Relaxed point defects in CsSmP2S6 (P21)

Each is one defect in a periodic cell, named by the atoms that it adds and removes. Nearby atoms may have rearranged, and its site needn't be the most stable one. Unless it was free, the lattice is the bulk crystal's, which may come from another functional.

One interstitial S atom (Cs6P12S37Sm6, charge +1, atomic moments summing to 0.6 μB), relaxed in r2SCAN:
61
Lattice="6.6086 7.404 -0.4612 5.5503 0 10.658 13.2171 -7.404 -0.9224" pbc="T T T"
S 14.097 -2.973 -0.929
Sm 8.449 1.643 -0.584
S 7.52 -3 -0.417
S 7.538 4.44 -0.381
Sm 4.752 -2.072 -0.289
S 16.247 -0.59 0.437
P 12.1 -5.845 0.844
S 10.605 -4.439 0.862
P 12.183 1.533 0.879
S 10.663 2.894 0.943
S 9.73 -0.761 1.122
S 19.21 -1.593 1.353
P 5.502 1.543 1.362
S 4.018 2.958 1.377
S 13.852 -5.211 1.543
S 3.011 -0.636 1.51
S 13.943 2.165 1.536
P 17.893 -0.123 1.615
S 12.55 -1.8 1.818
S 7.28 2.165 2.033
P 11.317 -0.069 2.175
S 6.021 -1.599 2.301
S 14.423 -1.569 2.386
P 4.681 -0.138 2.589
S 17.547 0.433 3.471
Cs 17.594 -3.432 4.015
S 11.17 0.43 4.055
Cs 20.962 0.285 4.297
S 4.404 0.44 4.456
Cs 11.005 4.04 4.498
Cs 10.953 -3.473 4.581
Cs 14.548 0.518 5.144
S 14.343 -3.15 5.281
Cs 7.802 0.305 5.264
S 14.366 4.17 5.344
S 7.776 4.133 5.733
S 19.352 2.14 6.941
P 14.075 -3.794 7.125
S 18.143 -1.492 7.178
P 14.096 3.594 7.214
S 12.721 2.171 7.526
P 7.498 3.561 7.6
S 11.504 -1.499 7.73
S 11.546 5.898 7.718
S 21.404 -0.741 7.836
P 19.905 -2.136 7.872
S 6.155 2.11 7.896
S 15.776 -4.344 8.141
S 15.771 3.052 8.273
P 13.268 -2.14 8.393
S 14.762 -0.726 8.403
P 13.307 5.284 8.421
S 9.165 3.06 8.691
S 8.195 -0.727 8.829
Sm 20.656 1.645 9.509
S 17.882 -6.695 9.658
Sm 16.885 -2.164 9.704
S 17.936 0.615 9.72
S 11.278 0.695 10.167
Sm 10.331 5.297 10.291
Sm 7.432 1.627 10.504

One interstitial S atom (Cs6P12S37Sm6, charge -1, atomic moments summing to 0.6 μB), loosely relaxed in r2SCAN:
61
Lattice="6.6086 7.404 -0.4612 5.5503 0 10.658 13.2171 -7.404 -0.9224" pbc="T T T"
Sm 17.978 -2.099 -1.201
S 14.174 -2.971 -0.866
S 7.522 -2.949 -0.46
S 7.477 4.405 -0.454
S 5.644 0.732 -0.267
S 16.242 -0.552 0.555
P 12.181 -5.815 0.818
S 10.676 -4.408 0.825
P 12.08 1.586 0.842
S 10.58 2.953 0.825
S 9.636 -0.674 0.978
S 3.982 3.009 1.437
S 13.933 -5.19 1.521
S 19.219 -1.522 1.452
S 2.957 -0.726 1.467
S 13.848 2.223 1.533
P 17.91 -0.023 1.615
S 12.665 -1.554 1.797
P 5.524 1.659 1.937
S 7.496 2.205 1.864
P 11.288 -0.124 2.051
S 5.981 -1.702 2.307
P 4.586 -0.304 2.623
S 17.568 0.702 3.433
S 10.978 0.423 3.928
S 5.667 2.169 4.041
Cs 17.337 -2.716 4.221
Cs 10.88 -3.261 4.383
Cs 20.869 0.405 4.373
Cs 10.891 3.86 4.45
S 4.141 -0.039 4.558
Cs 14.327 0.365 4.781
S 14.211 -3.261 5.244
S 14.29 4.097 5.245
Cs 7.829 0.162 5.354
S 7.75 4.316 5.783
S 19.325 2.129 7.008
P 14.048 -3.825 7.132
P 14.035 3.549 7.133
S 18.199 -1.429 7.303
S 12.661 2.113 7.412
S 11.539 -1.473 7.649
P 7.534 3.641 7.617
S 11.484 5.908 7.692
S 21.446 -0.694 7.913
S 6.226 2.162 7.913
P 19.965 -2.106 7.959
S 15.762 -4.317 8.149
S 15.707 3.051 8.182
P 13.291 -2.12 8.338
S 14.805 -0.741 8.283
P 13.243 5.254 8.356
S 9.232 3.123 8.653
S 8.158 -0.766 8.777
Sm 20.643 1.671 9.572
S 17.981 -6.712 9.662
S 17.912 0.716 9.665
Sm 16.958 -2.056 9.845
Sm 13.88 1.59 9.986
Sm 10.362 -1.931 10.313
Sm 7.613 1.616 10.484

Cs in place of one Sm atom (Cs7P12S36Sm5, charge -2), relaxed in r2SCAN:
60
Lattice="6.6086 7.404 -0.4612 5.5503 0 10.658 13.2171 -7.404 -0.9224" pbc="T T T"
Cs 14.935 1.367 -1.017
S 14.149 -3 -0.861
Sm 11.313 -2.038 -0.786
S 7.478 -2.779 -0.498
S 7.557 4.392 -0.469
Sm 4.84 5.246 -0.255
Sm 1.844 1.602 -0.104
S 16.402 -0.983 0.84
P 12.171 -5.893 0.957
S 10.825 -4.401 1.018
P 11.751 1.714 1.064
S 10.303 3.158 1.071
S 9.475 -0.798 1.177
P 5.543 1.527 1.329
S 19.503 -1.601 1.444
S 3.037 -0.628 1.43
S 4.056 2.937 1.389
S 13.999 -5.356 1.607
P 18.053 -0.246 1.746
S 12.634 -1.351 1.758
S 13.436 2.372 1.832
S 7.301 2.151 2.013
P 11.114 -0.106 2.187
S 5.993 -1.622 2.328
P 4.683 -0.136 2.542
S 17.771 0.393 3.607
Cs 17.602 -3.348 3.992
S 10.884 0.311 4.116
Cs 11.111 -3.372 4.405
Cs 21.069 0.196 4.447
S 4.357 0.481 4.395
Cs 11.026 3.913 4.528
Cs 14.409 0.475 4.658
S 14.444 -2.879 5.189
S 14.41 4.223 5.234
Cs 7.665 0.297 5.269
S 7.754 3.992 5.756
S 19.376 2.332 6.582
P 14.144 -3.642 7.012
P 14.137 3.631 7.105
S 18.313 -1.366 7.314
S 12.825 2.149 7.386
S 11.514 -1.364 7.609
P 7.469 3.452 7.645
S 11.524 5.861 7.701
S 21.65 -1.024 7.77
P 20.015 -2.202 7.93
S 6.087 2.042 7.948
S 15.846 -4.108 8.023
S 15.825 3.156 8.15
P 13.273 -2.028 8.298
S 14.82 -0.652 8.285
P 13.309 5.272 8.356
S 9.156 2.911 8.689
S 8.173 -0.709 8.783
S 17.898 -6.748 9.748
S 17.22 0.923 9.825
Sm 14.21 1.585 10.006
S 11.346 0.706 10.134
Sm 10.345 -2.03 10.278

Cs in place of one Sm atom (Cs7P12S36Sm5, charge -1, atomic moments summing to 0.6 μB), relaxed in r2SCAN:
60
Lattice="6.6086 7.404 -0.4612 5.5503 0 10.658 13.2171 -7.404 -0.9224" pbc="T T T"
Cs 14.939 1.331 -0.95
S 14.148 -3 -0.841
Sm 11.349 -1.996 -0.717
S 7.493 -2.806 -0.509
S 7.556 4.404 -0.465
Sm 4.839 5.247 -0.269
Sm 1.849 1.591 -0.102
S 16.403 -1.005 0.866
P 12.163 -5.883 0.957
S 10.817 -4.382 1.011
P 11.75 1.723 1.069
S 10.296 3.156 1.074
S 9.48 -0.794 1.186
P 5.541 1.522 1.32
S 19.503 -1.583 1.435
S 3.029 -0.626 1.439
S 4.054 2.935 1.369
S 13.986 -5.347 1.617
S 12.649 -1.336 1.778
P 18.05 -0.235 1.75
S 13.433 2.381 1.839
S 7.296 2.156 2
P 11.115 -0.098 2.204
S 5.994 -1.624 2.314
P 4.686 -0.137 2.539
S 17.769 0.407 3.612
Cs 17.637 -3.367 3.909
S 10.894 0.309 4.131
Cs 11.027 -3.357 4.372
Cs 21.102 0.116 4.381
S 4.371 0.484 4.391
Cs 11.024 3.92 4.53
Cs 14.397 0.511 4.657
S 14.44 -2.919 5.18
S 14.408 4.223 5.238
Cs 7.666 0.297 5.265
S 7.737 3.982 5.761
S 19.443 2.31 6.578
P 14.153 -3.613 7.024
P 14.137 3.634 7.109
S 18.277 -1.4 7.341
S 12.828 2.151 7.397
S 11.532 -1.384 7.586
P 7.458 3.438 7.646
S 11.519 5.872 7.706
S 21.617 -1.018 7.759
S 15.909 -4.089 7.93
P 20.004 -2.219 7.946
S 6.069 2.035 7.96
S 15.828 3.162 8.156
P 13.278 -2.008 8.315
S 14.837 -0.66 8.286
P 13.305 5.278 8.355
S 9.145 2.909 8.689
S 8.173 -0.706 8.784
S 17.874 -6.731 9.748
S 17.229 0.922 9.831
Sm 14.199 1.604 10.009
S 11.344 0.701 10.124
Sm 10.322 -2.031 10.296

Cs in place of one P atom (Cs7P11S36Sm6, charge +2), loosely relaxed in r2SCAN:
60
Lattice="6.6086 7.404 -0.4612 5.5503 0 10.658 13.2171 -7.404 -0.9224" pbc="T T T"
Sm 17.959 -2.005 -1.19
S 12.368 -6.601 -0.837
S 14.144 -2.986 -0.741
Sm 15.073 1.695 -0.717
Sm 11.42 -1.997 -0.629
S 7.448 4.406 -0.392
Sm 4.621 -2.141 -0.24
S 7.431 -2.959 -0.141
S 16.187 -0.621 0.708
P 12.059 -5.848 1.03
S 9.569 -0.606 1.028
P 11.988 1.665 0.977
S 10.449 3.002 0.981
S 10.722 -4.336 1.157
P 5.417 1.48 1.339
S 3.983 2.948 1.34
S 19.267 -1.509 1.361
S 2.89 -0.643 1.461
S 14.05 -5.529 1.665
P 17.861 -0.15 1.773
S 13.712 2.328 1.757
S 12.591 -1.423 1.958
S 7.202 2.074 2.024
P 11.175 -0.03 2.169
S 5.879 -1.62 2.34
P 4.534 -0.172 2.586
S 14.22 -4.056 3.023
Cs 18.359 -3.849 3.535
S 17.569 0.352 3.666
S 10.8 0.528 4.023
S 4.185 0.351 4.458
Cs 10.971 4.018 4.528
Cs 10.985 -3.308 4.554
Cs 20.926 0.472 4.622
Cs 14.154 0.684 4.733
Cs 7.615 0.185 5.307
S 14.342 4.13 5.343
Cs 15.741 -2.59 5.502
S 7.923 4.493 5.928
S 19.399 -5.126 6.95
P 14.021 3.548 7.206
S 18.141 -1.401 7.447
S 12.658 2.107 7.49
S 13.756 -4.191 7.638
P 7.544 3.744 7.704
S 11.469 -1.786 7.779
S 11.476 5.962 7.763
P 19.913 -2.066 8.101
S 21.308 -0.569 8.076
S 15.684 3 8.279
S 15.633 -4.524 8.428
S 14.692 -0.994 8.368
P 13.223 5.258 8.414
P 13.178 -2.35 8.601
S 9.201 3.172 8.746
S 8.145 -0.78 8.792
S 17.886 0.831 9.783
S 11.183 0.628 10.15
Sm 13.921 1.598 10.064
Sm 7.52 1.625 10.42

Cs in place of one P atom (Cs7P11S36Sm6, charge -2), relaxed in r2SCAN:
60
Lattice="6.6086 7.404 -0.4612 5.5503 0 10.658 13.2171 -7.404 -0.9224" pbc="T T T"
Sm 17.893 -2.099 -1.154
Sm 14.7 -5.61 -0.763
S 14.158 -2.776 -0.786
Sm 11.272 -2.19 -0.673
S 7.425 4.261 -0.419
S 7.14 -3.069 -0.272
Sm 4.483 -2.084 -0.203
S 16.222 -0.567 0.672
P 12.126 -5.735 0.762
P 12.023 1.58 0.897
S 10.442 2.904 0.956
S 10.499 -4.437 1.149
S 9.535 -0.668 1.095
S 19.326 -1.485 1.296
P 5.416 1.523 1.409
S 3.968 2.941 1.485
S 2.856 -0.559 1.645
P 17.971 -0.023 1.596
S 13.72 2.296 1.653
S 13.885 -4.807 1.883
S 12.603 -1.521 1.919
P 11.217 -0.109 2.131
S 7.218 2.091 2.081
S 5.866 -1.635 2.325
P 4.585 -0.14 2.658
S 14.916 -3.94 3.514
S 17.728 0.43 3.534
Cs 18.269 -3.59 3.65
S 10.916 0.467 4.012
Cs 21.039 0.388 4.437
Cs 14.36 0.538 4.433
Cs 11.331 -3.428 4.462
Cs 11.112 3.94 4.455
S 4.421 0.383 4.559
S 14.497 4.123 5.338
Cs 7.784 0.28 5.479
Cs 15.725 -2.543 5.968
S 8.064 4.221 5.954
S 19.254 -5.08 7.022
P 14.106 3.503 7.186
S 18.287 -1.24 7.286
S 13.061 -4.148 7.384
S 12.782 2.007 7.356
S 11.399 5.657 7.676
P 7.523 3.645 7.774
S 11.178 -1.472 7.863
S 21.477 -0.607 7.926
P 19.979 -1.989 7.999
S 15.723 2.976 8.316
P 12.838 -2.45 8.447
P 13.178 5.152 8.401
S 14.417 -1.026 8.473
S 16.089 -4.279 8.593
S 7.931 -0.737 8.937
S 9.046 2.989 8.949
S 24.32 0.505 9.16
Sm 20.811 1.886 9.561
S 17.889 0.748 9.73
Sm 13.939 1.478 10.057
S 11.186 0.647 10.231

Cs in place of one P atom (Cs7P11S36Sm6, charge -4), loosely relaxed in r2SCAN:
60
Lattice="6.6086 7.404 -0.4612 5.5503 0 10.658 13.2171 -7.404 -0.9224" pbc="T T T"
Sm 17.931 -2.09 -1.182
Sm 15.12 1.864 -1.001
S 14.166 -2.927 -0.765
S 12.437 0.7 -0.715
Sm 11.114 -2.046 -0.597
S 7.401 4.359 -0.489
S 7.335 -3.022 -0.44
Sm 1.667 1.677 -0.077
S 16.252 -0.683 0.739
P 12.1 -5.892 0.924
S 10.519 2.979 0.923
P 12.052 1.606 1.037
S 10.581 -4.547 1.242
S 19.35 -1.63 1.286
S 9.449 -0.577 1.322
P 5.425 1.53 1.314
S 2.95 -0.653 1.428
S 3.92 2.914 1.357
S 13.821 -5.148 1.602
P 17.989 -0.207 1.689
S 13.735 2.368 1.8
S 12.494 -1.525 2.055
S 7.139 2.179 2.086
S 5.976 -1.597 2.262
P 11.165 -0.056 2.278
P 4.608 -0.173 2.514
Cs 17.977 -3.604 3.64
S 17.84 0.253 3.623
S 14.705 -3.483 3.673
S 10.943 0.583 4.16
S 4.305 0.346 4.408
Cs 14.374 0.282 4.364
Cs 11.045 4.043 4.434
Cs 11.34 -3.539 4.618
Cs 21.121 0.877 4.744
Cs 7.719 0.303 5.308
S 14.44 4.213 5.277
S 7.876 4.427 5.885
Cs 15.733 -2.392 6.21
S 19.271 -5.071 6.942
P 14.074 3.575 7.125
S 19.124 2.405 7.197
S 12.751 2.094 7.279
S 18.3 -1.197 7.486
S 11.223 -1.753 7.685
P 7.49 3.727 7.698
S 11.39 5.823 7.66
S 21.501 -0.644 8.031
P 12.939 -2.978 8.068
P 19.984 -2.013 8.089
S 15.689 3.085 8.256
P 13.177 5.238 8.343
S 14.961 -0.488 8.636
S 15.902 -4.248 8.681
S 9.102 3.032 8.743
S 7.977 -0.688 8.812
S 17.773 -6.782 9.704
Sm 14.057 1.497 10.007
S 11.254 0.701 10.126
Sm 10.299 -2.107 10.223

Cs in place of one P atom (Cs7P11S36Sm6, charge +1, atomic moments summing to 0.6 μB), loosely relaxed in r2SCAN:
60
Lattice="6.6086 7.404 -0.4612 5.5503 0 10.658 13.2171 -7.404 -0.9224" pbc="T T T"
Sm 17.956 -1.996 -1.19
S 12.434 -6.639 -0.787
S 14.166 -2.969 -0.773
Sm 15.13 1.823 -0.823
Sm 11.363 -2.091 -0.696
S 7.455 4.4 -0.401
S 7.343 -2.947 -0.185
Sm 4.599 -2.115 -0.246
S 16.202 -0.592 0.672
P 12.024 1.631 0.923
S 10.47 2.971 0.937
S 9.573 -0.621 1
P 12.088 -5.869 1.07
S 10.763 -4.364 1.258
S 3.974 2.968 1.347
S 19.262 -1.556 1.365
P 5.419 1.51 1.358
S 2.889 -0.619 1.483
S 14.077 -5.528 1.698
S 13.733 2.316 1.714
P 17.866 -0.182 1.773
S 12.582 -1.464 1.953
S 7.202 2.103 2.038
P 11.191 -0.051 2.131
S 5.882 -1.604 2.348
P 4.54 -0.153 2.599
S 14.259 -4.072 3.062
Cs 18.268 -3.779 3.593
S 17.571 0.259 3.681
S 10.814 0.533 3.984
S 4.201 0.357 4.478
Cs 10.973 4.011 4.499
Cs 11.067 -3.339 4.697
Cs 20.91 0.447 4.664
Cs 14.213 0.621 4.706
Cs 7.637 0.205 5.29
S 14.35 4.141 5.337
Cs 15.676 -2.671 5.657
S 7.901 4.43 5.881
S 19.404 -5.14 6.947
P 14.028 3.556 7.202
S 18.179 -1.386 7.393
S 12.671 2.107 7.469
S 13.402 -4.194 7.565
P 7.544 3.729 7.686
S 11.372 -1.589 7.834
S 11.472 5.959 7.759
P 19.935 -2.052 8.068
S 21.349 -0.568 8.053
S 15.687 3.005 8.269
S 14.603 -1.004 8.363
P 13.223 5.265 8.412
P 13.069 -2.396 8.519
S 15.895 -4.379 8.644
S 9.211 3.17 8.724
S 8.124 -0.755 8.799
S 17.933 0.805 9.744
Sm 13.935 1.567 10.046
S 11.173 0.662 10.17
Sm 7.513 1.647 10.426

Cs in place of one P atom (Cs7P11S36Sm6, charge -1, atomic moments summing to 0.6 μB), loosely relaxed in r2SCAN:
60
Lattice="6.6086 7.404 -0.4612 5.5503 0 10.658 13.2171 -7.404 -0.9224" pbc="T T T"
Sm 17.93 -2.048 -1.16
Sm 15.194 1.916 -1.032
S 14.202 -2.881 -0.803
Sm 11.325 -2.161 -0.706
S 7.449 4.337 -0.409
S 7.209 -2.986 -0.245
Sm 4.532 -2.096 -0.206
Sm 1.788 1.698 -0.089
S 16.212 -0.595 0.657
P 12.043 1.597 0.899
P 12.079 -5.868 0.983
S 9.542 -0.65 1.034
S 10.471 2.934 0.956
S 10.618 -4.455 1.242
S 19.28 -1.566 1.363
P 5.429 1.526 1.399
S 3.968 2.951 1.429
S 13.898 -5.227 1.63
S 2.884 -0.582 1.595
P 17.892 -0.161 1.725
S 13.752 2.267 1.681
S 12.584 -1.519 1.925
P 11.208 -0.096 2.1
S 7.218 2.12 2.07
S 5.898 -1.609 2.348
P 4.583 -0.141 2.65
S 14.667 -3.803 3.398
Cs 18.163 -3.71 3.624
S 17.621 0.32 3.637
S 10.866 0.498 3.969
S 4.34 0.357 4.547
Cs 20.976 0.525 4.51
Cs 11.064 3.97 4.458
Cs 11.214 -3.333 4.587
Cs 14.24 0.486 4.577
S 14.411 4.145 5.329
Cs 7.744 0.264 5.371
S 7.992 4.335 5.881
Cs 15.711 -2.757 5.983
S 19.367 -5.108 6.971
P 14.064 3.545 7.186
S 18.267 -1.31 7.323
S 13.035 -4.181 7.447
S 12.71 2.083 7.402
P 7.57 3.699 7.705
S 11.431 5.829 7.726
S 11.215 -1.471 7.859
P 19.99 -2.011 8.019
S 21.451 -0.579 7.972
S 15.7 3.003 8.283
P 12.884 -2.43 8.449
S 14.462 -1.014 8.401
P 13.196 5.218 8.41
S 16.066 -4.309 8.684
S 9.178 3.073 8.798
S 8.03 -0.733 8.878
S 17.907 0.785 9.721
S 17.883 -6.748 9.784
Sm 13.951 1.516 10.04
S 11.191 0.653 10.223

Cs in place of one P atom (Cs7P11S36Sm6, charge -3, atomic moments summing to 0.6 μB), loosely relaxed in r2SCAN:
60
Lattice="6.6086 7.404 -0.4612 5.5503 0 10.658 13.2171 -7.404 -0.9224" pbc="T T T"
Sm 17.895 -2.099 -1.172
S 14.054 -2.844 -0.792
Sm 14.687 -5.652 -0.749
Sm 11.142 -2.096 -0.684
S 7.206 -3.087 -0.386
S 7.398 4.295 -0.432
Sm 4.597 -2.072 -0.299
S 16.22 -0.618 0.686
P 12.112 -5.76 0.769
P 12.077 1.6 0.942
S 10.512 2.94 0.948
S 10.523 -4.438 1.135
S 19.336 -1.502 1.269
S 9.56 -0.631 1.281
P 5.446 1.529 1.376
S 3.974 2.927 1.469
S 2.922 -0.61 1.586
P 17.97 -0.056 1.591
S 13.783 2.333 1.673
S 13.913 -4.882 1.914
S 12.66 -1.483 1.966
S 7.211 2.123 2.098
P 11.284 -0.074 2.218
S 5.95 -1.628 2.274
P 4.637 -0.158 2.602
S 14.957 -3.986 3.529
S 17.754 0.387 3.536
Cs 18.21 -3.528 3.724
S 11.05 0.542 4.105
Cs 11.376 -3.457 4.438
Cs 11.105 4.022 4.429
S 4.446 0.363 4.505
Cs 14.45 0.775 4.549
Cs 21.064 0.43 4.561
S 14.485 4.233 5.344
Cs 7.843 0.33 5.425
Cs 15.434 -2.428 6.024
S 8.046 4.217 5.962
S 19.247 -5.141 6.993
P 14.088 3.576 7.185
S 18.211 -1.317 7.262
S 12.752 2.097 7.331
S 12.684 -4.724 7.446
S 11.173 -1.652 7.722
S 11.383 5.717 7.677
P 7.489 3.616 7.774
P 19.895 -2.049 8.004
S 21.404 -0.674 7.959
P 12.777 -2.818 8.227
S 15.714 3.05 8.296
P 13.165 5.207 8.413
S 15.911 -4.205 8.552
S 14.74 -0.676 8.593
S 7.929 -0.692 8.939
S 9.018 2.983 8.956
S 24.243 0.55 9.133
Sm 20.777 1.834 9.577
S 17.941 0.75 9.79
Sm 14.047 1.449 10.029
S 11.244 0.676 10.189

Cs in place of one S atom (Cs7P12S35Sm6, charge +1), loosely relaxed in r2SCAN:
60
Lattice="6.6086 7.404 -0.4612 5.5503 0 10.658 13.2171 -7.404 -0.9224" pbc="T T T"
Sm 17.973 -2.041 -1.224
S 14.053 -3.002 -0.855
Sm 8.426 1.664 -0.553
S 7.485 -2.965 -0.455
S 5.685 0.734 -0.397
Sm 4.744 -2.075 -0.288
S 7.49 4.471 -0.337
Sm 1.883 1.599 -0.059
S 16.176 -0.537 0.444
P 12.022 -5.819 0.89
S 10.56 -4.408 0.914
P 12.071 1.54 0.861
S 10.597 2.963 0.93
S 9.51 -0.598 1.006
S 19.094 -1.574 1.453
P 5.465 1.539 1.471
S 13.846 2.135 1.542
S 3.966 2.95 1.517
S 13.81 -5.305 1.638
S 2.988 -0.68 1.556
P 17.78 -0.079 1.642
S 12.42 -1.635 1.791
P 11.168 -0.101 2.087
S 7.222 2.195 2.15
S 6.033 -1.598 2.311
P 4.651 -0.193 2.643
Cs 15.215 -2.566 2.981
S 17.392 0.466 3.505
S 10.947 0.448 3.97
Cs 18.333 -3.864 4.156
Cs 20.821 0.16 4.404
Cs 11.089 3.963 4.399
S 4.32 0.279 4.539
Cs 10.988 -3.396 4.628
Cs 14.241 0.605 5.008
Cs 7.784 0.215 5.306
S 14.362 4.173 5.372
S 8.123 4.172 5.93
S 19.343 2.226 6.876
P 14.087 -3.679 6.973
S 18.162 -1.571 7.18
P 14.054 3.614 7.249
S 12.658 2.21 7.546
S 11.459 -1.446 7.733
P 7.635 3.566 7.746
S 11.51 5.933 7.76
S 21.367 -0.73 7.903
S 6.286 2.096 7.938
P 19.905 -2.159 7.954
S 15.725 -4.236 8.179
P 13.247 -2.116 8.34
S 14.724 -0.676 8.338
S 15.727 3.066 8.285
P 13.267 5.306 8.461
S 8.171 -0.72 8.873
S 9.229 3.055 8.904
Sm 20.574 1.714 9.475
S 17.865 -6.653 9.704
S 17.841 0.698 9.664
Sm 16.818 -2.067 9.804

Cs in place of one S atom (Cs7P12S35Sm6, charge +3), loosely relaxed in r2SCAN:
60
Lattice="6.6086 7.404 -0.4612 5.5503 0 10.658 13.2171 -7.404 -0.9224" pbc="T T T"
Sm 17.858 -2.073 -1.19
Sm 15.218 1.591 -1.011
S 14.444 -2.907 -0.841
Sm 11.733 -2.227 -0.771
S 7.367 -3.102 -0.44
S 5.692 0.752 -0.346
Sm 8.318 1.869 -0.261
S 7.383 4.531 -0.277
Sm 4.657 -1.959 -0.101
Sm 1.891 1.598 -0.085
S 9.668 -0.666 0.463
S 16.159 -0.568 0.6
P 12.138 1.578 0.804
P 12.078 -5.806 0.904
S 10.596 -4.37 0.917
S 10.688 2.988 1.035
S 19.143 -1.53 1.413
P 5.421 1.585 1.515
S 13.895 2.18 1.53
S 3.93 2.977 1.49
S 13.828 -5.148 1.582
S 2.951 -0.615 1.693
P 17.829 -0.056 1.67
S 12.6 -1.553 1.788
P 11.152 -0.152 1.826
S 7.153 2.257 2.267
S 6.034 -1.539 2.396
P 4.656 -0.121 2.738
S 17.473 0.568 3.515
S 10.494 0.371 3.598
Cs 17.773 -3.519 4.009
Cs 20.94 0.104 4.149
Cs 11.006 -3.265 4.325
Cs 13.723 0.448 4.429
Cs 11.1 3.948 4.546
S 4.388 0.399 4.617
S 14.629 -2.792 5.305
Cs 7.68 0.179 5.469
S 14.52 3.976 5.487
S 7.901 4.019 5.782
Cs 16.383 0.76 6.659
S 19.352 2.52 6.874
P 14.383 -3.521 7.082
S 18.229 -1.791 7.238
P 14.13 3.545 7.372
S 11.347 -1.596 7.666
S 12.962 1.925 7.667
P 7.633 3.486 7.656
S 11.473 5.866 7.741
S 21.41 -0.637 7.766
P 20.08 -2.179 7.9
S 6.196 2.141 8.015
S 15.865 -4.282 8.188
P 12.679 -2.884 8.263
P 13.207 5.267 8.486
S 15.715 3.226 8.653
S 9.273 2.976 8.758
S 8.115 -0.756 8.92
S 18.051 0.711 9.617
S 17.816 -6.639 9.707

Cs in place of one S atom (Cs7P12S35Sm6, charge -1), loosely relaxed in r2SCAN:
60
Lattice="6.6086 7.404 -0.4612 5.5503 0 10.658 13.2171 -7.404 -0.9224" pbc="T T T"
Sm 15.046 1.531 -0.915
S 12.418 -6.701 -0.837
S 13.924 -3.053 -0.779
S 12.569 0.335 -0.597
S 7.719 -3.142 -0.363
S 5.737 1.027 -0.376
Sm 8.43 2.195 -0.391
Sm 5.117 -1.887 -0.328
S 7.575 4.947 -0.318
Sm 4.796 5.363 -0.332
Sm 1.922 1.663 -0.009
S 16.332 -0.676 0.523
S 10.932 3.138 0.822
P 12.121 -5.89 1.014
S 10.601 -4.564 1.062
P 12.15 1.467 1.074
S 19.249 -1.655 1.531
P 5.486 1.755 1.505
S 3.214 -0.635 1.577
S 3.923 3.087 1.565
S 13.882 -5.251 1.725
P 17.92 -0.194 1.746
S 13.952 2.055 1.778
S 10.924 -1.669 1.891
S 7.194 2.495 2.24
S 6.33 -1.356 2.285
P 10.693 0.328 2.474
Cs 14.078 -1.402 2.7
P 4.854 -0.055 2.657
S 17.438 0.324 3.596
Cs 17.745 -3.55 4.204
S 11.594 0.475 4.316
Cs 20.991 0.213 4.389
Cs 11.134 4.001 4.394
S 4.556 0.373 4.567
Cs 10.92 -3.513 4.841
Cs 8.123 0.463 5.221
S 14.379 -3.565 5.364
S 14.356 4.415 5.364
S 7.86 4.182 5.895
Cs 15.047 0.313 6.319
S 19.228 1.813 7.042
P 13.996 -4.162 7.247
S 18.034 -1.617 7.275
P 14.135 3.883 7.254
S 12.756 2.479 7.615
P 7.484 3.579 7.744
S 11.58 6.128 7.71
S 11.945 -1.416 7.817
S 21.291 -0.799 7.998
S 6.201 2.072 7.953
P 19.788 -2.194 8.05
S 15.731 -4.705 8.229
S 15.818 3.381 8.294
P 13.688 -2.335 8.399
P 13.374 5.604 8.424
S 8.331 -0.485 8.831
S 9.167 3.116 8.825
Sm 16.456 -2.182 9.813
S 14.952 -0.059 9.781

Cs in place of one S atom (Cs7P12S35Sm6, charge +2, atomic moments summing to 0.6 μB), loosely relaxed in r2SCAN:
60
Lattice="6.6086 7.404 -0.4612 5.5503 0 10.658 13.2171 -7.404 -0.9224" pbc="T T T"
Sm 17.976 -2.052 -1.239
S 14.065 -2.998 -0.852
Sm 8.404 1.694 -0.539
S 7.477 -2.959 -0.405
Sm 4.69 -2.075 -0.251
S 7.499 4.487 -0.333
Sm 1.896 1.594 -0.069
S 16.181 -0.532 0.438
P 12.039 -5.821 0.867
S 10.565 -4.401 0.861
P 12.07 1.571 0.87
S 9.535 -0.585 0.983
S 10.592 2.977 0.955
S 19.083 -1.568 1.445
P 5.464 1.538 1.464
S 13.855 2.16 1.544
S 3.971 2.952 1.501
S 13.809 -5.29 1.628
S 2.973 -0.666 1.575
P 17.788 -0.061 1.637
S 12.451 -1.603 1.779
P 11.179 -0.083 2.085
S 7.222 2.199 2.14
S 6.022 -1.599 2.313
P 4.649 -0.185 2.649
Cs 15.256 -2.559 2.936
S 17.4 0.502 3.493
S 10.945 0.456 3.964
Cs 18.348 -3.873 4.119
Cs 20.85 0.091 4.314
Cs 11.095 3.976 4.425
Cs 10.911 -3.348 4.515
S 4.327 0.288 4.544
Cs 14.241 0.651 4.972
Cs 7.778 0.227 5.307
S 14.368 4.179 5.38
S 8.125 4.161 5.926
S 19.28 2.151 6.839
P 14.031 -3.806 7.224
S 18.145 -1.578 7.198
P 14.061 3.614 7.253
S 12.669 2.204 7.555
S 11.455 -1.486 7.725
P 7.633 3.562 7.74
S 11.512 5.927 7.754
S 21.353 -0.716 7.897
S 6.273 2.105 7.942
P 19.905 -2.161 7.953
S 15.762 -4.327 8.15
S 14.723 -0.716 8.314
S 15.732 3.069 8.301
P 13.213 -2.078 8.42
P 13.27 5.308 8.457
S 8.174 -0.717 8.864
S 9.229 3.052 8.894
Sm 20.581 1.655 9.556
S 17.875 -6.662 9.69
S 17.855 0.733 9.663
Sm 16.875 -2.033 9.824
S 11.234 0.719 10.258
